Relaxed structures from a DFT study of interstitial C near the interface of SiO2 on 4H-SiC(1-100)

They can include metastable forms and reference structures, such as a clean host or a free molecule. Learned potentials proposed many of the starting structures, and made any amorphous part.

A periodic cell (C81H4O69Si112, charge +1, net moment 1 μB), relaxed in r2SCAN:
266
Lattice="12.3112 0 0 0 10.0772 0 -0.1149 0.7693 25.09" pbc="T T T"
C 4.612 7.201 0.145
Si 7.628 5.173 0.175
Si 4.538 5.288 0.164
C 7.764 7.078 0.19
C 1.498 7.192 0.229
H 3.044 10.041 0.165
Si 10.756 5.152 0.337
Si 1.488 5.302 0.302
C 10.746 7.045 0.36
C 6.082 4.586 1.048
Si 6.17 7.782 1.039
Si 6.103 2.702 1.129
Si 12.301 2.662 1.147
Si 3.035 2.793 1.115
C 9.158 4.551 1.119
Si 3.064 7.773 1.114
Si 9.19 2.707 1.216
C -0.004 4.546 1.164
C 3.043 4.686 1.176
Si 9.215 7.769 1.181
Si 12.286 7.771 1.165
C 3.05 9.641 1.189
C 12.239 9.649 1.183
C 6.174 9.665 1.152
C 9.197 9.664 1.169
Si 1.504 0.206 2.026
Si 4.6 0.215 2.01
C 1.534 2.098 2.023
C 4.559 2.112 2
Si 7.67 0.2 2.08
Si 10.727 0.197 2.081
C 7.639 2.097 2.065
C 10.749 2.091 2.064
C 6.156 7.128 2.842
Si 6.117 5.228 2.863
Si 9.183 5.223 2.901
Si 12.287 5.211 2.933
Si 3.053 5.261 2.934
C 3.061 7.15 2.906
C 9.205 7.119 2.934
C 12.287 7.112 2.928
Si 1.518 2.717 3.803
Si 4.578 2.72 3.788
Si 7.656 2.718 3.822
Si 10.745 2.714 3.822
C 1.516 4.606 3.829
C 4.592 4.61 3.797
C 7.649 4.606 3.798
C 10.731 4.6 3.805
Si 7.667 7.748 3.802
Si 10.743 7.744 3.808
Si 1.517 7.758 3.797
Si 4.614 7.764 3.761
C 1.504 9.646 3.811
C 7.672 9.636 3.843
C 10.738 9.633 3.844
C 4.601 9.652 3.798
Si 3.052 0.196 4.682
Si 6.128 0.199 4.701
Si 9.207 0.195 4.725
Si 12.283 0.197 4.704
C 3.049 2.09 4.692
C 6.116 2.093 4.692
C 9.205 2.092 4.716
C 12.285 2.091 4.702
Si 1.509 5.233 5.596
Si 4.596 5.235 5.566
Si 7.662 5.239 5.579
Si 10.735 5.233 5.577
C 1.512 7.13 5.585
C 4.612 7.133 5.551
C 7.668 7.132 5.591
C 10.732 7.124 5.578
Si 3.074 7.753 6.428
Si 12.26 7.753 6.439
Si 3.048 2.71 6.459
Si 6.126 2.718 6.457
Si 9.21 2.721 6.487
Si 12.277 2.712 6.47
C 3.057 4.601 6.479
C 6.122 4.607 6.467
C 9.208 4.61 6.482
C 12.271 4.6 6.482
Si 6.133 7.759 6.47
Si 9.209 7.758 6.482
C 3.05 9.639 6.472
C 6.132 9.646 6.484
C 9.215 9.646 6.504
C 12.278 9.639 6.489
C 1.5 2.072 7.349
C 4.588 2.091 7.336
C 7.665 2.098 7.358
C 10.753 2.105 7.4
Si 1.507 10.267 7.358
Si 4.589 10.272 7.353
Si 7.673 10.282 7.37
Si 10.752 10.282 7.392
Si 6.125 5.242 8.233
C 3.08 7.123 8.213
C 12.235 7.12 8.213
Si 3.065 5.22 8.256
Si 9.211 5.248 8.259
Si 12.257 5.221 8.255
C 6.136 7.135 8.256
C 9.217 7.141 8.273
Si 1.488 7.764 8.934
Si 1.49 2.663 9.114
Si 4.593 2.717 9.089
Si 7.664 2.73 9.123
C 1.497 4.541 9.105
C 7.659 4.618 9.102
Si 7.678 7.773 9.144
C 4.596 9.629 9.133
Si 10.753 2.732 9.188
C 4.607 4.615 9.178
C 10.735 4.631 9.218
Si 4.608 7.752 9.152
Si 10.74 7.775 9.183
C 1.496 9.621 9.176
C 7.682 9.657 9.151
C 10.756 9.657 9.185
C 3.053 2.045 9.94
C 6.109 2.094 9.974
C 9.198 2.108 10.03
Si 3.072 10.216 10.032
Si 6.133 10.288 10.001
C -0.014 2.103 10.121
Si -0.041 10.277 10.11
Si 9.215 10.303 10.056
C 1.591 6.915 10.547
Si 7.658 5.263 10.846
Si 1.531 5.071 10.876
C 7.699 7.163 10.931
Si 4.662 5.243 10.994
Si 10.741 5.295 11.025
C 4.664 7.145 10.964
C 10.746 7.2 11.017
Si 3.053 2.702 11.641
Si 6.077 2.71 11.726
Si 9.204 2.734 11.795
C 3.068 4.602 11.789
C 9.135 4.608 11.781
C 1.549 7.46 11.754
Si 6.216 7.832 11.835
C 6.149 9.706 11.773
Si -0.02 2.773 11.939
C 6.219 4.581 11.866
C -0.012 4.678 11.925
Si 9.17 7.857 11.886
C 3.098 9.611 11.859
C 9.223 9.738 11.857
C 12.247 9.729 11.96
Si 3.348 7.766 12.106
Si 12.085 7.907 12.104
C 4.527 2.12 12.629
C 7.609 2.152 12.644
C 1.61 2.085 12.675
C 10.716 2.17 12.746
Si 1.567 10.267 12.75
Si 4.638 10.329 12.693
Si 7.654 10.364 12.694
Si 10.717 10.394 12.854
O 8.707 4.985 13.153
O 3.677 6.869 13.437
Si 7.164 4.487 13.54
Si 3.064 5.352 13.517
O 11.907 7.074 13.495
O 6.414 7.522 13.456
O 8.984 7.602 13.516
Si 0.055 5.503 13.647
H 10.644 2.602 13.754
O 7.32 2.872 13.895
O 2.101 2.587 13.969
O 1.588 5.466 14.146
H 4.673 9.845 14.09
Si 3.754 2.763 14.178
O 7.614 9.75 14.206
O 1.736 9.723 14.259
O 3.996 4.373 14.408
Si 7.666 8.118 14.357
O 10.812 9.901 14.413
O 11.436 4.888 14.798
O 6.642 5.154 14.876
O 4.166 2.029 15.526
Si 1.751 9.009 15.719
O 2.778 7.75 15.771
O 7.631 7.813 15.939
Si 11.172 9.412 15.932
O 0.223 8.522 15.958
Si 11.319 4.602 16.391
Si 6.098 5.16 16.401
O 10.983 3.027 16.518
O 5.059 6.404 16.476
O 9.937 8.641 16.582
O 2.268 10.104 16.799
O 11.506 0.561 16.904
O 5.477 3.766 16.939
Si 3.977 7.524 16.861
Si 4.189 2.818 16.951
O 10.099 5.421 17.04
O 2.943 3.837 17.114
O 0.431 4.884 17.148
O 4.613 9.025 17.121
O 7.404 5.254 17.297
Si 8.497 8.334 17.254
Si 11.69 1.995 17.543
O 0.934 2.389 17.742
Si 3.583 10.143 17.769
Si 1.521 3.896 17.863
O 4.176 1.564 17.978
Si 8.801 5.51 18.016
O 7.777 9.626 17.965
O 3.235 7.096 18.238
O 8.688 7.121 18.345
O 11.038 2.146 18.997
O 8.923 4.348 19.157
O 3.177 9.581 19.232
O 1.786 4.318 19.393
Si 8.029 10.2 19.501
Si 3.331 7.997 19.587
O 9.607 9.788 19.605
O 7.905 1.781 19.781
O 4.825 7.761 20.145
Si 8.57 3.239 20.33
O 11.698 8.15 20.344
O 2.089 7.577 20.502
O 7.021 9.313 20.468
Si 11.28 2.153 20.599
Si 10.675 9.365 20.742
Si 1.198 4.332 20.898
O 0.202 3.071 21.078
O 0.375 5.726 21.081
Si 0.604 7.332 21.083
Si 6.118 8.065 21.063
O 11.537 10.703 21.082
O 9.896 2.781 21.15
O 6.944 6.676 21.232
O 7.776 4.177 21.427
O 2.452 4.147 21.94
O 9.659 8.969 21.926
Si 7.801 5.642 22.155
O 9.244 6.416 22.352
O 5.496 8.344 22.524
O 0.604 7.903 22.582
Si 9.369 7.889 23.056
O 2.937 8.966 23.102
Si 2.756 4.512 23.485
Si 1.408 8.801 23.635
Si 4.476 8.935 23.601
O 4.106 5.423 23.748
O 7.307 5.468 23.706
O 0.778 10.317 23.68
O 4.964 10.502 23.732
O 7.647 0.907 23.848
O 10.497 0.88 23.88
O 1.468 5.426 23.897
O 7.992 8.246 23.889
H 10.7 5.498 24.02
O 10.644 8.137 24.034
Si 6.172 1.127 24.543
Si 11.987 1.049 24.552
Si 9.071 1.216 24.587
O 2.868 3.265 24.563
O 5.963 2.736 24.741
O -0.089 2.668 24.758
O 9.08 2.837 24.806

A periodic cell (C81H4O69Si112, charge +1, net moment 1 μB), relaxed in r2SCAN:
266
Lattice="12.3112 0 0 0 10.0772 0 -0.1149 0.7693 25.09" pbc="T T T"
C 4.611 7.206 0.149
Si 7.628 5.18 0.184
Si 4.535 5.292 0.167
C 7.764 7.085 0.203
C 1.496 7.197 0.235
H 3.044 10.045 0.168
Si 10.756 5.159 0.345
Si 1.486 5.308 0.309
C 10.747 7.051 0.369
Si 6.167 7.788 1.048
Si 6.102 2.707 1.132
Si 3.034 2.799 1.119
C 6.08 4.591 1.053
C 9.159 4.557 1.127
Si 3.063 7.779 1.122
Si 9.19 2.713 1.219
Si 12.301 2.668 1.153
C -0.004 4.553 1.174
C 3.041 4.692 1.183
Si 9.219 7.775 1.194
Si 12.287 7.777 1.177
C 3.05 9.647 1.193
C 6.172 9.671 1.155
C 9.197 9.67 1.172
C 12.24 9.655 1.188
Si 1.505 0.212 2.031
Si 4.6 0.22 2.014
C 1.534 2.105 2.029
C 4.558 2.118 2.003
Si 7.67 0.206 2.081
Si 10.727 0.203 2.084
C 7.639 2.102 2.064
C 10.748 2.098 2.068
Si 6.116 5.234 2.871
Si 9.187 5.229 2.91
Si 12.289 5.219 2.944
Si 3.052 5.269 2.943
C 6.154 7.134 2.854
C 9.213 7.125 2.95
C 12.293 7.12 2.942
C 3.061 7.157 2.917
Si 1.518 2.726 3.809
Si 4.577 2.728 3.792
Si 7.657 2.724 3.821
Si 10.745 2.722 3.826
C 1.518 4.615 3.843
C 4.592 4.619 3.808
C 7.65 4.611 3.801
C 10.734 4.609 3.816
Si 10.754 7.75 3.832
Si 1.52 7.766 3.819
Si 4.61 7.77 3.779
Si 7.669 7.752 3.808
C 7.672 9.64 3.843
C 10.736 9.638 3.845
C 1.506 9.654 3.817
C 4.601 9.659 3.801
Si 3.054 0.204 4.687
Si 6.129 0.205 4.7
Si 9.206 0.199 4.725
Si 12.279 0.203 4.701
C 3.05 2.1 4.698
C 6.119 2.099 4.689
C 9.204 2.096 4.716
C 12.285 2.101 4.705
Si 1.512 5.246 5.613
Si 4.596 5.246 5.581
Si 7.665 5.243 5.581
Si 10.741 5.243 5.592
C 1.521 7.141 5.612
C 4.604 7.143 5.577
C 7.672 7.135 5.594
C 10.755 7.133 5.615
Si 3.047 2.726 6.463
Si 6.133 2.723 6.451
Si 9.211 2.722 6.486
Si 12.275 2.73 6.472
C 3.059 4.616 6.502
C 6.127 4.612 6.47
C 9.209 4.611 6.483
C 12.273 4.619 6.502
Si -0.02 7.76 6.503
Si 3.066 7.762 6.482
Si 6.138 7.761 6.476
Si 9.214 7.759 6.488
C 6.136 9.647 6.482
C 9.212 9.647 6.502
C 12.271 9.647 6.475
C 3.05 9.652 6.477
C 4.597 2.096 7.324
Si 1.487 10.284 7.329
Si 4.6 10.278 7.342
C 1.494 2.104 7.35
C 7.667 2.094 7.357
C 10.754 2.104 7.395
Si 7.673 10.278 7.37
Si 10.75 10.283 7.38
Si 6.134 5.248 8.235
Si 3.064 5.244 8.284
Si 9.214 5.242 8.26
Si 12.266 5.253 8.283
C -0.013 7.143 8.311
C 3.075 7.137 8.285
C 6.148 7.14 8.261
C 9.223 7.136 8.273
Si 1.476 2.749 9.106
Si 4.614 2.744 9.061
Si 7.669 2.719 9.121
C 7.663 4.606 9.103
C 4.591 9.636 9.142
C 1.474 9.653 9.105
Si 10.752 2.729 9.178
C 1.492 4.627 9.16
C 4.623 4.619 9.174
C 10.733 4.619 9.212
Si 4.621 7.742 9.169
Si 1.548 7.762 9.183
Si 7.688 7.759 9.155
Si 10.747 7.762 9.184
C 7.677 9.646 9.153
C 10.756 9.651 9.165
Si 3.02 10.361 9.82
C 3.054 2.127 9.861
C 6.109 2.084 9.971
C 9.201 2.089 10.024
Si 6.133 10.283 10.014
Si 9.222 10.283 10.036
C -0.007 2.117 10.112
Si -0.034 10.29 10.062
Si 1.505 5.221 10.942
Si 7.664 5.229 10.851
C 7.718 7.125 10.941
Si 4.675 5.179 11.001
Si 10.727 5.264 11.015
C 1.594 7.142 11.01
C 4.71 7.087 10.967
C 10.75 7.152 10.998
Si 3.059 2.627 11.61
C 2.811 9.881 11.558
Si 6.088 2.665 11.728
Si 9.22 2.694 11.792
C 3.052 4.513 11.768
C 9.135 4.566 11.786
Si -0.003 7.749 11.842
C 6.23 9.662 11.779
C 9.257 9.684 11.821
Si -0.033 2.781 11.919
C 6.226 4.532 11.879
C -0.042 4.661 11.934
Si 6.236 7.784 11.851
Si 9.215 7.805 11.876
C 12.245 9.62 11.874
Si 3.208 7.45 11.97
C 3.566 9.199 12.413
C 4.539 2.02 12.629
C 7.627 2.105 12.643
C 1.592 2.07 12.673
C 10.737 2.092 12.721
Si 1.382 10.296 12.737
Si 7.743 10.319 12.68
Si 10.74 10.297 12.799
Si 4.947 10.297 12.964
O 8.71 4.932 13.161
O -0.025 7.093 13.345
O 3.413 6.675 13.38
Si 7.172 4.433 13.547
Si 2.983 5.135 13.523
O 6.43 7.51 13.482
O 9.028 7.538 13.507
Si 0.072 5.486 13.641
H 10.664 2.487 13.745
O 7.329 2.816 13.899
O 2.124 2.475 13.966
Si 3.78 2.66 14.176
O 1.536 5.13 14.222
O 1.736 9.699 14.192
O 7.736 9.707 14.193
O 4.021 4.263 14.401
Si 7.723 8.075 14.354
O 10.835 9.835 14.366
H 5.256 10.079 14.382
O 11.349 5.091 14.808
O 6.652 5.11 14.879
O 4.169 1.965 15.549
O 2.79 7.749 15.726
Si 1.755 8.998 15.674
O 7.666 7.793 15.939
O 0.231 8.523 15.943
Si 11.178 9.41 15.905
O 11.007 3.083 16.449
Si 11.311 4.673 16.378
Si 6.093 5.143 16.398
O 5.053 6.389 16.446
O 9.953 8.659 16.601
O 2.275 10.106 16.74
O 11.512 0.61 16.81
Si 3.976 7.514 16.832
O 5.474 3.746 16.935
Si 4.181 2.804 16.952
O 2.943 3.834 17.093
O 0.435 4.922 17.128
O 10.093 5.438 17.091
O 4.607 9.017 17.1
O 7.387 5.265 17.307
Si 8.507 8.341 17.261
Si 11.682 2.032 17.483
O 0.922 2.419 17.72
Si 3.57 10.135 17.742
Si 1.518 3.923 17.842
O 4.154 1.556 17.988
Si 8.78 5.521 18.038
O 7.77 9.632 17.956
O 3.231 7.084 18.208
O 8.673 7.134 18.362
O 11.013 2.149 18.938
O 8.887 4.353 19.17
O 3.142 9.561 19.193
O 1.794 4.344 19.372
Si 8.015 10.197 19.5
Si 3.317 7.984 19.562
O 9.59 9.78 19.605
O 7.887 1.777 19.789
O 4.809 7.761 20.129
Si 8.555 3.236 20.337
O 11.687 8.146 20.343
Si 11.275 2.154 20.542
O 2.078 7.562 20.48
O 7.006 9.304 20.46
Si 10.669 9.367 20.735
Si 1.196 4.337 20.877
O 0.202 3.07 21.015
O 11.538 10.708 21.035
O 9.901 2.777 21.12
O 0.364 5.723 21.076
Si 0.596 7.329 21.078
Si 6.102 8.057 21.056
O 6.927 6.666 21.23
O 7.778 4.172 21.451
O 2.436 4.15 21.939
O 9.665 8.984 21.936
Si 7.795 5.646 22.163
O 9.233 6.433 22.351
O 5.482 8.339 22.516
O 0.61 7.905 22.576
Si 9.368 7.902 23.064
O 2.935 8.971 23.106
Si 2.746 4.517 23.484
Si 1.405 8.803 23.638
Si 4.474 8.937 23.603
O 4.097 5.429 23.75
O 7.304 5.479 23.714
O 0.772 10.318 23.68
O 4.969 10.501 23.73
O 7.648 0.915 23.85
O 10.497 0.886 23.882
O 1.462 5.433 23.902
O 7.992 8.257 23.901
H 10.7 5.506 24.027
O 10.645 8.142 24.042
Si 6.172 1.13 24.545
Si 11.986 1.054 24.556
Si 9.072 1.222 24.59
O 2.862 3.273 24.565
O 5.959 2.74 24.744
O -0.088 2.673 24.763
O 9.082 2.844 24.808

A periodic cell (C81H4O69Si112, charge +2), relaxed in r2SCAN:
266
Lattice="12.3112 0 0 0 10.0772 0 -0.1149 0.7693 25.09" pbc="T T T"
C 4.622 7.198 0.147
Si 7.642 5.174 0.187
Si 4.547 5.285 0.159
C 7.778 7.078 0.199
C 1.508 7.191 0.229
H 3.054 10.038 0.162
Si 10.771 5.153 0.339
Si 1.499 5.301 0.3
C 10.76 7.045 0.365
Si 6.18 7.782 1.039
Si 0.004 2.662 1.146
Si 6.115 2.701 1.123
Si 3.046 2.793 1.109
C 6.092 4.585 1.052
C 9.175 4.551 1.126
Si 3.074 7.771 1.113
C 6.187 9.665 1.149
Si 9.206 2.708 1.213
C 0.01 4.547 1.17
C 3.054 4.686 1.177
Si 9.232 7.769 1.186
Si 12.301 7.771 1.168
C 3.062 9.64 1.187
C 12.254 9.649 1.182
C 9.214 9.664 1.167
Si 1.517 0.206 2.022
Si 4.613 0.215 2.001
C 1.547 2.098 2.024
C 4.571 2.112 1.997
Si 7.687 0.2 2.069
Si 10.743 0.197 2.078
C 7.654 2.096 2.059
C 10.763 2.091 2.065
C 6.168 7.128 2.849
Si -0.009 5.213 2.935
Si 6.129 5.228 2.863
Si 9.202 5.224 2.903
Si 3.064 5.263 2.933
C -0.006 7.114 2.938
C 9.228 7.12 2.945
C 3.072 7.151 2.913
Si 1.531 2.72 3.8
Si 4.591 2.723 3.78
Si 7.674 2.719 3.811
Si 10.761 2.716 3.819
C 1.53 4.609 3.838
C 4.604 4.613 3.802
C 7.665 4.606 3.797
C 10.748 4.603 3.813
Si 7.684 7.747 3.797
Si 10.768 7.744 3.823
Si 1.532 7.759 3.807
Si 4.623 7.764 3.765
C 1.518 9.647 3.813
C 7.694 9.635 3.835
C 10.757 9.632 3.846
C 4.616 9.653 3.794
Si -0.013 0.198 4.701
Si 3.066 0.199 4.671
Si 6.151 0.201 4.676
Si 9.226 0.194 4.717
C -0.011 2.095 4.706
C 3.063 2.094 4.692
C 6.134 2.094 4.681
C 9.22 2.091 4.713
Si 1.521 5.239 5.602
Si 4.607 5.241 5.569
Si 7.68 5.239 5.571
Si 10.753 5.237 5.583
C 1.528 7.134 5.607
C 4.616 7.138 5.57
C 7.687 7.13 5.59
C 10.765 7.128 5.61
Si 6.151 2.722 6.436
Si -0.024 2.722 6.467
Si 3.06 2.722 6.45
Si 9.228 2.719 6.477
C -0.027 4.611 6.499
C 3.069 4.61 6.495
C 6.138 4.608 6.463
C 9.222 4.608 6.482
Si -0.014 7.752 6.493
Si 3.075 7.754 6.463
Si 6.152 7.755 6.459
Si 9.227 7.755 6.481
C -0.017 9.639 6.494
C 3.066 9.646 6.47
C 6.165 9.642 6.459
C 9.238 9.643 6.502
C 4.612 2.094 7.314
Si 1.513 10.277 7.337
Si 4.63 10.278 7.287
C 1.511 2.092 7.353
C 7.683 2.092 7.35
C 10.768 2.099 7.399
Si 7.699 10.277 7.351
Si 10.77 10.278 7.39
Si 6.147 5.245 8.221
Si 3.067 5.236 8.269
Si 9.225 5.24 8.253
Si 12.268 5.244 8.272
C -0.018 7.138 8.303
C 3.075 7.13 8.271
C 6.155 7.135 8.254
C 9.229 7.134 8.275
Si 4.636 2.752 9.044
Si 1.481 2.735 9.1
Si 7.69 2.723 9.107
C 1.496 4.607 9.149
C 7.672 4.607 9.099
Si 4.624 7.733 9.136
Si 7.692 7.758 9.147
C 4.651 9.626 9.074
C 7.708 9.645 9.139
Si 10.763 2.725 9.178
C 4.628 4.623 9.168
C 10.741 4.615 9.216
Si 1.54 7.743 9.155
Si 10.745 7.757 9.191
C 1.528 9.643 9.167
C 10.786 9.647 9.192
Si 3.115 0.3 9.736
C 3.076 2.128 9.871
C 6.125 2.089 9.955
C 9.213 2.089 10.029
Si 6.17 10.289 9.963
Si 9.239 10.284 10.041
C 0.006 2.11 10.12
Si -0.003 10.291 10.098
Si 7.662 5.239 10.842
Si 1.466 5.186 10.924
C 7.68 7.136 10.942
Si 4.666 5.191 10.986
Si 10.718 5.254 11.021
C 1.507 7.092 10.95
C 4.648 7.113 10.959
C 10.712 7.147 11.017
C 3.37 9.916 11.525
Si 3.047 2.667 11.612
Si 6.114 2.706 11.695
C 6.186 9.668 11.738
Si 9.223 2.695 11.797
C 3.03 4.541 11.768
C 9.125 4.567 11.789
Si -0.045 7.732 11.846
Si 6.183 7.781 11.847
C 9.226 9.686 11.835
Si -0.025 2.754 11.93
C -0.051 4.64 11.95
C 6.221 4.56 11.867
Si 3.087 7.361 11.882
Si 9.168 7.806 11.895
C -0.05 9.608 11.92
C 2.73 9.146 12.301
C 4.558 2.113 12.617
C 7.62 2.12 12.637
C 1.618 2.015 12.672
C 10.737 2.079 12.737
Si 7.698 10.334 12.682
Si 4.834 10.386 12.73
Si 10.712 10.284 12.829
Si 1.3 10.266 12.971
O 8.703 4.952 13.158
O 3.356 6.728 13.346
O -0.015 7.087 13.349
Si 2.967 5.166 13.533
O 6.356 7.513 13.474
O 8.946 7.572 13.527
Si 7.164 4.457 13.551
Si 0.063 5.478 13.66
H 10.668 2.486 13.758
O 2.149 2.521 13.939
O 7.31 2.834 13.886
H 4.57 9.762 14.037
Si 3.79 2.699 14.19
O 1.53 5.143 14.243
O 7.582 9.729 14.189
O 4.027 4.305 14.393
Si 7.63 8.092 14.369
O 10.8 9.786 14.379
O 1.52 9.937 14.509
O 11.328 5.094 14.813
O 6.63 5.133 14.873
O 4.18 1.968 15.542
O 2.744 7.817 15.737
Si 1.659 9.019 15.868
Si 11.116 9.39 15.943
O 7.579 7.817 15.95
O 0.148 8.469 16.063
O 10.963 3.095 16.449
Si 11.274 4.683 16.391
Si 6.056 5.173 16.394
O 5.008 6.419 16.417
O 9.865 8.668 16.604
O 11.461 0.621 16.791
Si 3.951 7.559 16.832
O 5.435 3.775 16.922
Si 4.159 2.811 16.956
O 2.191 10.049 16.994
O 2.903 3.823 17.055
O 0.402 4.928 17.131
O 10.054 5.454 17.092
O 4.592 9.058 17.094
O 7.35 5.281 17.301
Si 8.432 8.345 17.281
Si 11.641 2.039 17.478
O 0.884 2.421 17.695
Si 1.489 3.919 17.831
Si 3.587 10.139 17.848
O 4.141 1.58 18.005
Si 8.74 5.523 18.046
O 7.715 9.641 17.977
O 3.214 7.136 18.209
O 8.617 7.136 18.371
O 10.987 2.147 18.935
O 8.85 4.346 19.166
O 3.299 9.569 19.327
O 1.793 4.331 19.356
Si 7.997 10.191 19.521
Si 3.36 7.963 19.608
O 9.573 9.763 19.598
O 7.877 1.768 19.808
O 4.845 7.644 20.141
Si 8.547 3.227 20.345
O 11.695 8.141 20.331
Si 11.27 2.15 20.538
O 2.091 7.559 20.488
O 6.995 9.29 20.476
Si 10.666 9.355 20.722
Si 1.199 4.328 20.867
O 0.203 3.061 20.999
O 11.529 10.701 21.02
O 9.901 2.78 21.119
O 0.371 5.717 21.063
Si 0.602 7.324 21.073
Si 6.12 8.021 21.068
O 6.975 6.655 21.246
O 7.784 4.155 21.468
O 2.439 4.143 21.928
O 9.671 8.963 21.927
Si 7.823 5.627 22.179
O 9.263 6.406 22.374
O 5.483 8.312 22.517
O 0.611 7.899 22.571
Si 9.383 7.888 23.063
O 2.944 8.961 23.102
Si 2.755 4.509 23.473
Si 1.413 8.795 23.629
Si 4.482 8.926 23.598
O 4.107 5.42 23.744
O 7.319 5.462 23.725
O 0.785 10.313 23.674
O 4.984 10.489 23.723
O 7.663 0.907 23.846
O 10.512 0.882 23.873
O 1.472 5.426 23.896
O 8.005 8.245 23.898
H 10.72 5.494 24.024
O 10.659 8.143 24.041
Si 12 1.048 24.546
Si 6.186 1.122 24.535
Si 9.088 1.217 24.581
O 2.872 3.266 24.558
O 5.971 2.732 24.738
O -0.075 2.667 24.759
O 9.098 2.838 24.804
